Relaxed structures from a DFT study of Gd in place of Hf paired with a vacancy of O at the 180° domain wall on (010) in polar orthorhombic (Pca21) HfO2

They can include metastable forms and reference structures, such as a clean host or a free molecule. Learned potentials proposed many of the starting structures, and made any amorphous part.

The defect with the wall at one place (GdHf55O111, charge +1), relaxed in r2SCAN+rVV10:
167
Lattice="5.0433 5.2312 0 -5.0433 5.2312 0 0.0001 0.0002 35.0619" pbc="T T T"
O -3.812 6.494 0.249
O 1.232 6.494 0.247
O -1.292 1.382 0.251
O -1.291 6.614 0.251
Hf 0.011 2.809 1.175
Hf -2.511 5.061 1.173
Hf 2.532 5.06 1.173
Hf 0.01 8.04 1.176
O -3.151 3.285 2.12
O 1.893 3.285 2.12
O -0.631 4.579 2.12
O 4.411 4.578 2.12
O -0.618 1.955 2.901
O -3.142 5.903 2.901
O 1.901 5.903 2.9
O -0.618 7.186 2.902
Hf 0.037 0.18 3.853
Hf 0.037 5.411 3.853
Hf -2.485 7.673 3.85
Hf 2.558 7.673 3.85
O -1.225 3.858 4.792
O -3.748 3.989 4.793
O 1.296 3.989 4.793
O -1.225 9.089 4.792
O 1.299 1.371 5.229
O -1.224 6.474 5.228
O 3.82 6.474 5.228
O 1.299 6.603 5.228
Hf 0.043 2.789 6.161
Hf -2.478 5.05 6.159
Hf 2.565 5.05 6.159
Hf 0.043 8.02 6.161
O -3.126 3.274 7.119
O 1.917 3.274 7.119
O -0.607 4.559 7.12
O -0.607 9.791 7.12
O -0.602 1.945 7.901
O -3.127 5.883 7.901
O 1.916 5.883 7.901
O -0.603 7.176 7.901
Hf 0.043 0.169 8.839
Hf 0.042 5.4 8.838
Hf -2.479 7.653 8.836
Hf 2.564 7.654 8.836
O 1.269 3.851 9.77
O -1.251 3.965 9.773
O 3.792 3.965 9.772
O 1.269 9.082 9.771
O 1.299 1.354 10.233
O -1.224 6.461 10.23
O 3.819 6.461 10.229
O 1.299 6.585 10.232
Hf -0.002 2.777 11.132
Hf -2.524 5.033 11.131
Hf 2.52 5.032 11.128
Hf -0.001 8.008 11.132
O -1.875 3.261 12.104
O 0.652 4.54 12.105
O -1.874 8.493 12.105
O 0.648 9.773 12.105
O 0.627 1.933 12.886
O -1.892 5.867 12.883
O 3.157 5.869 12.88
O 0.631 7.159 12.881
Hf -0.024 0.152 13.808
Hf -0.02 5.379 13.81
Hf -2.544 7.646 13.808
Hf 2.502 7.635 13.805
O 1.257 3.826 14.79
O -1.265 3.952 14.78
O 3.773 3.968 14.782
O 1.253 9.056 14.775
O -1.287 1.347 15.221
O -3.806 6.432 15.21
O 1.241 6.428 15.199
O -1.284 6.58 15.204
Hf -0.01 2.748 16.131
Hf -2.538 5.015 16.103
Hf 2.512 5.029 16.137
Hf -0.01 7.985 16.113
O -1.851 3.269 17.136
O 0.678 4.5 17.13
O -1.847 8.499 17.123
O 0.677 9.737 17.131
O -1.862 5.868 17.839
O 0.676 7.131 17.828
O 0.632 1.894 17.881
O 3.18 5.86 17.916
Hf -0.005 0.104 18.82
Hf -0.051 5.385 18.77
Hf -2.533 7.601 18.784
Hf 2.51 7.632 18.814
O 1.268 3.799 19.77
O 3.771 3.915 19.799
O -1.26 3.95 19.808
O 1.249 9.009 19.796
O 1.215 6.414 20.137
O -3.78 6.36 20.179
O -1.271 6.623 20.184
O 3.741 6.515 20.359
Hf 2.409 4.959 21
Hf 0.017 2.732 21.171
Hf -2.46 5.029 21.175
Hf 0.038 7.988 21.17
O -4.029 4.293 22.226
O 0.752 4.486 22.154
O -1.658 3.233 22.269
O 3.432 3.715 22.366
O 0.851 1.89 22.747
O 0.957 6.973 22.745
O -1.706 6.09 22.766
Gd -0.063 0.097 23.834
Hf -0.041 5.418 23.873
Hf -2.587 7.735 23.926
Hf 2.35 7.918 23.946
O 1.095 3.859 24.812
O -1.408 4.165 24.874
O -1.426 1.52 25.026
O 3.575 4.032 24.986
O 1.13 9.066 24.999
O 1.148 6.495 25.232
O -1.326 6.684 25.21
O 1.217 1.337 25.309
Hf -0.133 2.807 26.23
Hf -2.633 5.148 26.296
Hf 2.36 5.109 26.268
Hf -0.161 8.043 26.329
O -1.936 3.34 27.203
O 0.572 4.563 27.198
O 3.094 3.352 27.284
O 0.594 9.817 27.251
O 0.601 1.969 27.935
O -1.879 5.984 27.939
O 3.166 5.994 27.875
O 0.63 7.163 27.944
Hf -0.088 0.213 28.946
Hf 2.445 7.721 28.934
Hf -0.078 5.427 28.955
Hf -2.619 7.713 28.971
O 1.164 3.879 29.881
O -1.354 4.035 29.873
O 3.689 4.044 29.886
O 1.171 9.104 29.878
O 1.177 1.262 30.302
O -1.348 1.418 30.281
O 1.187 6.493 30.292
O -1.336 6.636 30.301
Hf -0.092 2.816 31.273
Hf -2.608 5.08 31.268
Hf 2.436 5.087 31.271
Hf -0.082 8.05 31.266
O -1.946 3.304 32.202
O 3.095 3.303 32.201
O 0.575 4.588 32.203
O 0.579 9.819 32.206
O 0.598 1.97 32.978
O -1.922 5.917 32.979
O 3.129 5.923 32.975
O 0.602 7.199 32.974
Hf -0.044 0.199 33.948
Hf -0.047 5.431 33.946
Hf -2.567 7.685 33.943
Hf 2.476 7.684 33.946
O -1.262 9.109 34.85
O -1.262 3.877 34.85
O -3.785 4 34.854
O 1.258 4.001 34.852

The defect with the wall at one place (GdHf55O111, charge +1), relaxed in r2SCAN+rVV10:
167
Lattice="5.0433 5.2312 0 -5.0433 5.2312 0 0.0001 0.0002 35.0619" pbc="T T T"
O -1.237 1.373 0.217
O -3.76 6.481 0.22
O 1.284 6.481 0.218
O -1.237 6.604 0.219
Hf 0.06 2.799 1.119
Hf -2.462 5.057 1.121
Hf 2.582 5.056 1.119
Hf 0.06 8.031 1.119
O -3.116 3.291 2.092
O 1.928 3.291 2.093
O -0.594 4.567 2.095
O -0.594 9.8 2.089
O -0.579 1.961 2.867
O -3.096 5.896 2.871
O 1.939 5.903 2.866
O -0.579 7.197 2.872
Hf 0.071 0.18 3.795
Hf 0.073 5.421 3.793
Hf -2.449 7.681 3.798
Hf 2.594 7.672 3.794
O -1.205 3.863 4.778
O -3.73 3.992 4.774
O 1.316 4.014 4.764
O -1.21 9.094 4.77
O 1.329 1.392 5.186
O -1.187 6.467 5.203
O 3.85 6.465 5.179
O 1.333 6.629 5.2
Hf 0.057 2.792 6.098
Hf -2.465 5.059 6.1
Hf 2.571 5.082 6.12
Hf 0.053 8.021 6.122
O 1.882 3.324 7.096
O -0.663 9.771 7.108
O -3.182 3.335 7.153
O -0.664 4.531 7.171
O -0.649 1.953 7.798
O -3.136 5.936 7.812
O 1.877 5.935 7.884
O -0.597 7.173 7.872
Hf 0.095 0.179 8.74
Hf 0.059 5.396 8.815
Hf -2.471 7.681 8.758
Hf 2.599 7.691 8.816
O -3.723 4.032 9.846
O 1.348 3.966 9.755
O -1.195 9.085 9.799
O -1.192 3.823 9.96
O 3.85 6.391 10.039
O 1.251 1.476 10.094
O -1.255 6.402 10.171
O 1.335 6.654 10.31
Hf 2.622 5.053 11.014
Hf 0.042 2.753 11.233
Hf -2.55 5.121 11.19
Hf -0.036 7.977 11.179
O 1.112 4.277 12.241
O 3.684 3.971 12.375
O 1.346 8.854 12.396
O -1.266 1.581 12.478
O -3.387 6.585 12.523
O -1.323 4.239 12.572
O -0.581 6.799 12.744
Gd -4.917 5.313 13.768
Hf -2.293 2.733 13.866
Hf 0.136 5.189 13.86
Hf -2.184 7.665 13.925
O 1.608 4.048 14.832
O 1.388 6.676 14.785
O -0.926 3.773 14.953
O -3.454 4.081 14.986
O -0.967 8.912 14.999
O -1.153 1.306 15.249
O -1.076 6.377 15.195
O -3.533 6.674 15.216
Hf 0.267 2.712 16.299
Hf 2.837 5.028 16.253
Hf -2.287 5.105 16.326
Hf 0.333 7.926 16.251
O -2.982 3.296 17.247
O -0.483 4.506 17.24
O -0.451 9.736 17.234
O 2.037 3.316 17.252
O 1.933 5.983 17.79
O -0.52 1.875 17.944
O -3.073 5.942 17.946
O -0.559 7.113 17.88
Hf -2.319 2.435 18.946
Hf 0.19 5.39 18.921
Hf -2.331 7.675 18.948
Hf -4.855 5.375 18.962
O -1.062 3.827 19.876
O -3.578 3.992 19.88
O 1.463 4.008 19.869
O -1.059 9.054 19.88
O -1.08 1.212 20.295
O -1.069 6.449 20.277
O -3.598 6.606 20.302
O 1.453 6.601 20.255
Hf 0.188 2.78 21.264
Hf -2.328 5.05 21.264
Hf 2.709 5.043 21.269
Hf 0.197 8.003 21.263
O -2.995 3.269 22.195
O 2.042 3.272 22.198
O -0.475 4.555 22.199
O -0.475 9.778 22.198
O -0.506 1.937 22.967
O -3.024 5.885 22.974
O 2.009 5.894 22.963
O -0.509 7.168 22.966
Hf 0.139 0.171 23.937
Hf 0.136 5.404 23.941
Hf -2.384 7.656 23.94
Hf 2.66 7.658 23.941
O -3.69 3.853 24.843
O 1.353 3.854 24.843
O -1.169 3.978 24.843
O -1.169 9.209 24.842
O -1.141 1.24 25.302
O -1.141 6.472 25.305
O -3.664 6.592 25.304
O 1.38 6.592 25.302
Hf 0.077 2.792 26.227
Hf -2.446 5.042 26.229
Hf 2.599 5.042 26.228
Hf 0.077 8.023 26.227
O -1.807 3.271 27.172
O -4.329 4.566 27.172
O 0.714 4.566 27.172
O -1.807 8.502 27.173
O 0.7 1.944 27.953
O -1.822 5.894 27.953
O 3.222 5.894 27.953
O 0.701 7.175 27.953
Hf 0.041 0.173 28.904
Hf 0.041 5.404 28.904
Hf -2.481 7.667 28.905
Hf 2.563 7.667 28.905
O 1.301 3.856 29.843
O -1.221 3.987 29.843
O 3.822 3.987 29.843
O 1.301 9.087 29.843
O -1.223 1.37 30.28
O -3.745 6.474 30.28
O 1.298 6.473 30.28
O -1.223 6.601 30.28
Hf 0.029 2.793 31.211
Hf -2.492 5.052 31.212
Hf 2.551 5.052 31.212
Hf 0.029 8.024 31.211
O -1.847 3.28 32.169
O -4.369 4.568 32.169
O 0.674 4.567 32.169
O -1.847 8.511 32.169
O 0.67 1.955 32.952
O -1.853 5.894 32.952
O 3.191 5.894 32.951
O 0.67 7.186 32.951
Hf 0.021 0.183 33.887
Hf 0.021 5.414 33.887
Hf -2.501 7.668 33.888
Hf 2.542 7.669 33.888
O -1.209 3.87 34.822
O -3.73 3.984 34.821
O 1.314 3.984 34.821
O -1.209 9.101 34.82

The defect with the wall at one place (GdHf55O111, charge +1), relaxed in r2SCAN+rVV10:
167
Lattice="5.0433 5.2312 0 -5.0433 5.2312 0 0.0001 0.0002 35.0619" pbc="T T T"
O -1.283 1.369 0.238
O -3.803 6.477 0.236
O 1.24 6.477 0.236
O -1.283 6.6 0.238
Hf 0.02 2.794 1.15
Hf -2.501 5.046 1.146
Hf 2.542 5.046 1.147
Hf 0.02 8.025 1.149
O -3.142 3.272 2.107
O 1.901 3.272 2.107
O -0.623 4.561 2.108
O -0.623 9.792 2.108
O -0.603 1.942 2.889
O -3.128 5.885 2.888
O 1.916 5.885 2.888
O -0.604 7.173 2.888
Hf 0.051 0.165 3.827
Hf 0.051 5.397 3.826
Hf -2.471 7.657 3.824
Hf 2.572 7.658 3.824
O -1.215 3.844 4.779
O -3.738 3.973 4.78
O 1.305 3.972 4.779
O -1.215 9.074 4.779
O -1.207 6.457 5.216
O 3.836 6.458 5.216
O -3.727 6.589 5.216
O 1.316 6.588 5.215
Hf 0.055 2.774 6.135
Hf -2.466 5.037 6.135
Hf 2.578 5.035 6.13
Hf 0.056 8.004 6.136
O -3.114 3.262 7.106
O 1.926 3.263 7.108
O -0.596 4.542 7.108
O -0.595 9.773 7.106
O -0.587 1.931 7.891
O -3.111 5.867 7.89
O 1.935 5.865 7.884
O -0.584 7.164 7.89
Hf 0.054 0.158 8.812
Hf 0.063 5.383 8.814
Hf -2.463 7.642 8.812
Hf 2.581 7.634 8.807
O 1.291 3.841 9.766
O -1.232 3.942 9.759
O 3.806 3.957 9.759
O 1.285 9.07 9.752
O -1.206 6.441 10.213
O 3.836 6.445 10.23
O -3.727 6.573 10.223
O 1.319 6.571 10.212
Hf 0.014 2.759 11.116
Hf -2.513 5.009 11.087
Hf 2.537 5.022 11.122
Hf 0.015 7.994 11.097
O -1.861 3.25 12.099
O 0.669 4.522 12.094
O -1.858 8.479 12.087
O 0.668 9.758 12.095
O -1.878 5.852 12.845
O 0.657 7.149 12.835
O 0.615 1.911 12.885
O 3.165 5.846 12.918
Hf 0.001 0.111 13.804
Hf -0.044 5.391 13.757
Hf -2.528 7.598 13.769
Hf 2.516 7.632 13.798
O 1.274 3.807 14.745
O -1.253 3.944 14.786
O 1.257 9.02 14.771
O -1.265 9.14 14.775
O 1.225 6.423 15.128
O -3.771 6.368 15.167
O -1.263 6.619 15.173
O 3.752 6.509 15.345
Hf 2.417 4.958 15.977
Hf 0.045 7.993 16.148
Hf 0.022 2.735 16.152
Hf -2.453 5.028 16.155
O 0.754 4.493 17.131
O -1.66 3.23 17.247
O -4.03 4.301 17.2
O 3.432 3.714 17.344
O 0.848 1.898 17.733
O 0.945 6.984 17.736
O -1.713 6.084 17.755
Gd -0.059 0.098 18.814
Hf -0.04 5.42 18.855
Hf -2.585 7.734 18.908
Hf 2.353 7.917 18.929
O 1.098 3.861 19.793
O -1.405 4.163 19.855
O -1.424 1.519 20.008
O 3.578 4.032 19.967
O 1.133 9.068 19.98
O 1.151 6.496 20.215
O -1.323 6.683 20.194
O 1.219 1.338 20.291
Hf -0.131 2.807 21.211
Hf 2.363 5.109 21.248
Hf -2.63 5.148 21.277
Hf -0.159 8.043 21.31
O -1.933 3.341 22.185
O 0.575 4.562 22.181
O 0.598 9.816 22.234
O 3.098 3.353 22.267
O 0.601 1.968 22.915
O -1.878 5.985 22.92
O 3.167 5.995 22.855
O 0.631 7.162 22.924
Hf -0.091 0.212 23.926
Hf -0.081 5.426 23.936
Hf 2.442 7.722 23.915
Hf -2.622 7.714 23.951
O 1.159 3.875 24.869
O -1.358 4.04 24.861
O 3.685 4.048 24.874
O 1.167 9.099 24.865
O 1.174 1.255 25.28
O -1.351 1.425 25.259
O 1.185 6.487 25.27
O -1.338 6.643 25.279
Hf -0.092 2.812 26.258
Hf -2.609 5.084 26.253
Hf 2.435 5.091 26.256
Hf -0.083 8.046 26.251
O -1.925 3.32 27.206
O 3.117 3.319 27.206
O 0.596 4.572 27.207
O 0.6 9.803 27.21
O 0.612 1.952 27.942
O -1.909 5.936 27.943
O 3.142 5.941 27.939
O 0.615 7.18 27.938
Hf -0.064 0.191 28.932
Hf -0.067 5.423 28.93
Hf -2.586 7.692 28.927
Hf 2.456 7.692 28.93
O 1.195 3.867 29.863
O -1.326 4.011 29.864
O 3.718 4.012 29.864
O 1.195 9.097 29.865
O 1.201 1.253 30.29
O -1.322 1.392 30.29
O 1.201 6.484 30.288
O -1.322 6.624 30.289
Hf -0.063 2.803 31.244
Hf -2.586 5.067 31.242
Hf 2.457 5.067 31.241
Hf -0.064 8.034 31.244
O -1.928 3.291 32.189
O 3.115 3.291 32.188
O 0.596 4.574 32.189
O 0.596 9.805 32.19
O 0.608 1.958 32.967
O -1.911 5.901 32.966
O 3.132 5.901 32.966
O 0.608 7.189 32.967
Hf -0.035 0.185 33.921
Hf -0.034 5.416 33.921
Hf -2.556 7.668 33.918
Hf 2.487 7.668 33.918
O -1.254 3.864 34.837
O -3.777 3.983 34.84
O 1.266 3.983 34.84
O -1.254 9.095 34.837

The defect with the wall at one place (GdHf55O111, charge +1), relaxed in r2SCAN+rVV10:
167
Lattice="5.0433 5.2312 0 -5.0433 5.2312 0 0.0001 0.0002 35.0619" pbc="T T T"
O -1.285 1.365 0.238
O -3.805 6.474 0.235
O 1.238 6.474 0.235
O -1.285 6.596 0.238
Hf 0.017 2.79 1.15
Hf -2.504 5.043 1.146
Hf 2.539 5.043 1.147
Hf 0.017 8.021 1.149
O -3.148 3.27 2.108
O 1.895 3.27 2.108
O -0.629 4.556 2.109
O -0.629 9.787 2.109
O -0.609 1.938 2.887
O -3.133 5.882 2.886
O 1.91 5.882 2.886
O -0.609 7.169 2.887
Hf 0.047 0.16 3.826
Hf 0.047 5.392 3.826
Hf -2.475 7.654 3.823
Hf 2.568 7.654 3.823
O -1.22 3.835 4.783
O -3.743 3.972 4.785
O 1.3 3.971 4.784
O -1.221 9.066 4.784
O 1.31 1.359 5.211
O -1.213 6.446 5.211
O 3.831 6.446 5.211
O 1.311 6.589 5.213
Hf 0.045 2.765 6.136
Hf -2.475 5.034 6.135
Hf 2.569 5.033 6.134
Hf 0.046 7.996 6.138
O -3.147 3.271 7.128
O 1.891 3.273 7.128
O -0.631 4.52 7.128
O -0.63 9.751 7.128
O -0.614 1.908 7.871
O -3.139 5.879 7.868
O 1.911 5.875 7.872
O -0.61 7.14 7.87
Hf 0.061 0.146 8.813
Hf 0.067 5.368 8.814
Hf -2.461 7.64 8.81
Hf 2.585 7.637 8.812
O -1.201 3.811 9.787
O -3.727 3.958 9.779
O 1.312 3.955 9.794
O -1.207 9.053 9.786
O -1.189 6.427 10.204
O 3.858 6.433 10.226
O -3.71 6.574 10.21
O 1.335 6.57 10.217
Hf 0.069 2.745 11.141
Hf -2.453 5.015 11.111
Hf 2.593 5.016 11.136
Hf 0.068 7.989 11.112
O -3.1 3.231 12.102
O 1.932 3.244 12.107
O -0.598 4.506 12.117
O -0.58 9.747 12.126
O -0.595 7.127 12.847
O -0.565 1.912 12.94
O -3.107 5.832 12.869
O 1.958 5.842 12.907
Hf 0.08 0.124 13.838
Hf 0.045 5.398 13.79
Hf -2.45 7.584 13.784
Hf 2.604 7.647 13.797
O 1.301 3.821 14.736
O 1.303 9.064 14.733
O -1.216 3.945 14.786
O -1.237 9.124 14.767
O -3.695 6.549 15.202
O -1.175 6.476 15.203
O 1.325 6.594 15.18
O 3.854 6.38 15.358
Hf 2.44 4.955 15.972
Hf 0.077 8.023 16.128
Hf 0.038 2.749 16.155
Hf -2.428 5.024 16.154
O -4.111 4.395 17.106
O 0.71 4.565 17.096
O -1.734 3.192 17.207
O 3.375 3.707 17.335
O 0.794 1.973 17.794
O -1.787 6.048 17.806
O 0.838 7.079 17.808
Gd -0.039 0.109 18.818
Hf -0.046 5.441 18.865
Hf -2.58 7.736 18.92
Hf 2.369 7.898 18.957
O 1.118 3.889 19.795
O -1.387 4.142 19.85
O -1.414 1.498 20.031
O 3.604 4.022 19.963
O 1.158 9.082 19.973
O 1.167 6.505 20.233
O -1.312 6.672 20.216
O 1.231 1.349 20.31
Hf -0.111 2.815 21.216
Hf 2.384 5.105 21.248
Hf -2.612 5.148 21.279
Hf -0.139 8.049 21.309
O -1.924 3.339 22.183
O 0.586 4.566 22.183
O 0.607 9.821 22.23
O 3.108 3.349 22.264
O 0.604 1.974 22.925
O -1.878 5.979 22.931
O 3.169 5.991 22.866
O 0.632 7.168 22.933
Hf -0.081 0.214 23.929
Hf -0.071 5.427 23.939
Hf 2.452 7.721 23.918
Hf -2.611 7.714 23.955
O 1.17 3.877 24.87
O -1.348 4.037 24.862
O 3.695 4.047 24.874
O 1.177 9.101 24.865
O 1.184 1.257 25.283
O -1.341 1.423 25.263
O 1.195 6.489 25.274
O -1.329 6.642 25.283
Hf -0.084 2.813 26.26
Hf -2.601 5.083 26.254
Hf 2.443 5.09 26.257
Hf -0.074 8.047 26.253
O -1.919 3.319 27.207
O 3.124 3.318 27.207
O 0.603 4.573 27.208
O 0.607 9.804 27.21
O 0.616 1.951 27.944
O -1.905 5.935 27.945
O 3.147 5.94 27.941
O 0.62 7.18 27.94
Hf -0.059 0.19 28.933
Hf -0.062 5.422 28.931
Hf -2.581 7.692 28.928
Hf 2.461 7.691 28.931
O 1.199 3.865 29.864
O -1.322 4.009 29.865
O 3.722 4.011 29.864
O 1.199 9.096 29.865
O 1.205 1.252 30.291
O -1.318 1.39 30.291
O 1.205 6.483 30.289
O -1.318 6.622 30.291
Hf -0.061 2.802 31.244
Hf -2.583 5.065 31.242
Hf 2.46 5.065 31.241
Hf -0.061 8.033 31.245
O -1.927 3.288 32.189
O 3.116 3.288 32.189
O 0.597 4.573 32.189
O 0.598 9.804 32.19
O 0.608 1.956 32.967
O -1.911 5.899 32.967
O 3.132 5.899 32.967
O 0.608 7.187 32.967
Hf -0.036 0.182 33.921
Hf -0.035 5.413 33.921
Hf -2.557 7.666 33.918
Hf 2.486 7.666 33.918
O -1.256 3.861 34.837
O -3.779 3.98 34.84
O 1.264 3.98 34.84
O -1.256 9.092 34.837

The defect with the wall at one place (GdHf55O111, charge +1), relaxed in r2SCAN+rVV10:
167
Lattice="5.0433 5.2312 0 -5.0433 5.2312 0 0.0001 0.0002 35.0619" pbc="T T T"
O -1.218 1.373 0.239
O -3.738 6.484 0.236
O 1.306 6.484 0.236
O -1.218 6.604 0.238
Hf -2.439 5.052 1.149
Hf 2.604 5.052 1.149
Hf 0.082 2.799 1.152
Hf 0.082 8.03 1.152
O -3.083 3.278 2.104
O 1.96 3.278 2.104
O -0.565 4.566 2.104
O -0.564 9.797 2.104
O -0.55 1.948 2.885
O -3.075 5.89 2.884
O 1.969 5.89 2.884
O -0.55 7.179 2.885
Hf 0.101 0.17 3.826
Hf 0.101 5.401 3.826
Hf -2.421 7.662 3.823
Hf 2.622 7.662 3.824
O -1.168 3.845 4.777
O -3.691 3.98 4.777
O 1.352 3.98 4.777
O -1.168 9.076 4.777
O -1.163 1.224 5.206
O -1.163 6.456 5.207
O -3.683 6.599 5.207
O 1.36 6.599 5.206
Hf 0.095 2.774 6.134
Hf -2.427 5.043 6.133
Hf 2.617 5.042 6.13
Hf 0.095 8.005 6.134
O -3.103 3.281 7.119
O 1.94 3.282 7.121
O -0.585 4.528 7.122
O -0.585 9.76 7.119
O -0.57 1.917 7.86
O -3.094 5.886 7.862
O 1.947 5.889 7.859
O -0.569 7.151 7.863
Hf 0.101 0.148 8.809
Hf 0.105 5.383 8.808
Hf -2.42 7.65 8.808
Hf 2.623 7.643 8.804
O -1.167 3.822 9.78
O -3.689 3.961 9.776
O 1.355 3.974 9.777
O -1.17 9.056 9.78
O -1.155 1.202 10.193
O -1.153 6.431 10.2
O -3.674 6.58 10.201
O 1.372 6.583 10.209
Hf 0.101 2.754 11.116
Hf -2.418 5.014 11.107
Hf 2.623 5.031 11.13
Hf 0.099 7.986 11.123
O -3.097 3.262 12.127
O 1.958 3.258 12.096
O -0.584 4.505 12.135
O -0.57 9.75 12.103
O -0.565 1.907 12.84
O -3.082 5.853 12.855
O 1.95 5.865 12.9
O -0.555 7.123 12.857
Hf -4.912 5.366 13.778
Hf 0.093 5.364 13.809
Hf -2.432 7.597 13.771
Hf 2.628 7.633 13.818
O 1.343 3.897 14.724
O -1.184 9.033 14.688
O -1.176 3.804 14.815
O -3.699 3.933 14.8
O -1.129 1.181 15.131
O -1.153 6.423 15.194
O -3.668 6.583 15.227
O 1.401 6.522 15.328
Hf 2.692 4.922 15.944
Hf 0.083 2.759 16.146
Hf -2.436 5.037 16.15
Hf 0.081 7.975 16.167
O -0.699 9.689 17.015
O -0.634 4.512 17.148
O 1.84 3.487 17.221
O 1.83 8.552 17.234
O -0.806 1.896 17.751
O -2.956 5.992 17.859
O -0.553 7.153 17.897
Hf -2.352 2.588 18.921
Gd -4.926 5.34 18.869
Hf -0.091 5.353 18.891
Hf -2.453 7.707 18.91
O 1.622 6.214 19.471
O 1.169 3.785 19.796
O 3.699 3.975 19.899
O -1.306 4.057 19.896
O 1.296 8.883 20.058
O -1.077 6.525 20.319
O -3.601 6.616 20.342
O -1.208 1.41 20.383
Hf 2.512 5.13 21.198
Hf 0.054 2.793 21.278
Hf -2.519 5.084 21.327
Hf -0.123 8.11 21.351
O 0.69 4.66 22.128
O -4.379 4.636 22.237
O -1.758 3.387 22.284
O 3.163 3.399 22.252
O 0.792 7.159 22.834
O -1.794 6.014 22.949
O 3.224 5.958 22.936
O 0.716 1.991 22.99
Hf 0.023 5.429 23.921
Hf 2.561 7.709 23.934
Hf -0.002 0.227 23.967
Hf -2.516 7.721 23.991
O 1.258 3.897 24.869
O 3.786 4.046 24.889
O -1.245 4.054 24.889
O 1.265 9.108 24.857
O -1.244 1.428 25.302
O -3.758 6.511 25.316
O 1.272 6.5 25.257
O -1.227 6.651 25.287
Hf 0.009 2.834 26.278
Hf -2.506 5.09 26.264
Hf 2.524 5.103 26.268
Hf 0.018 8.056 26.264
O -1.836 3.326 27.219
O 3.203 3.326 27.209
O -4.352 4.585 27.212
O 0.69 4.589 27.217
O -1.819 5.948 27.95
O 0.707 7.187 27.945
O 0.692 1.965 27.961
O 3.224 5.946 27.954
Hf 0.022 0.199 28.941
Hf 0.019 5.433 28.946
Hf -2.501 7.702 28.937
Hf 2.544 7.7 28.944
O 1.277 3.877 29.868
O -1.243 4.019 29.869
O 3.8 4.019 29.867
O 1.276 9.105 29.867
O -1.238 1.396 30.299
O -3.758 6.493 30.297
O 1.284 6.495 30.297
O -1.238 6.631 30.295
Hf -2.507 5.073 31.249
Hf 2.537 5.073 31.249
Hf 0.016 2.812 31.251
Hf 0.015 8.044 31.252
O -1.856 3.295 32.189
O -4.375 4.585 32.191
O 0.669 4.585 32.191
O -1.856 8.526 32.189
O 0.678 1.965 32.971
O -1.841 5.909 32.969
O 3.202 5.908 32.971
O 0.677 7.197 32.97
Hf 0.033 0.191 33.926
Hf 0.034 5.422 33.926
Hf -2.488 7.675 33.923
Hf 2.555 7.675 33.923
O -1.188 3.87 34.836
O -3.711 3.99 34.839
O 1.332 3.99 34.839
O -1.188 9.101 34.836
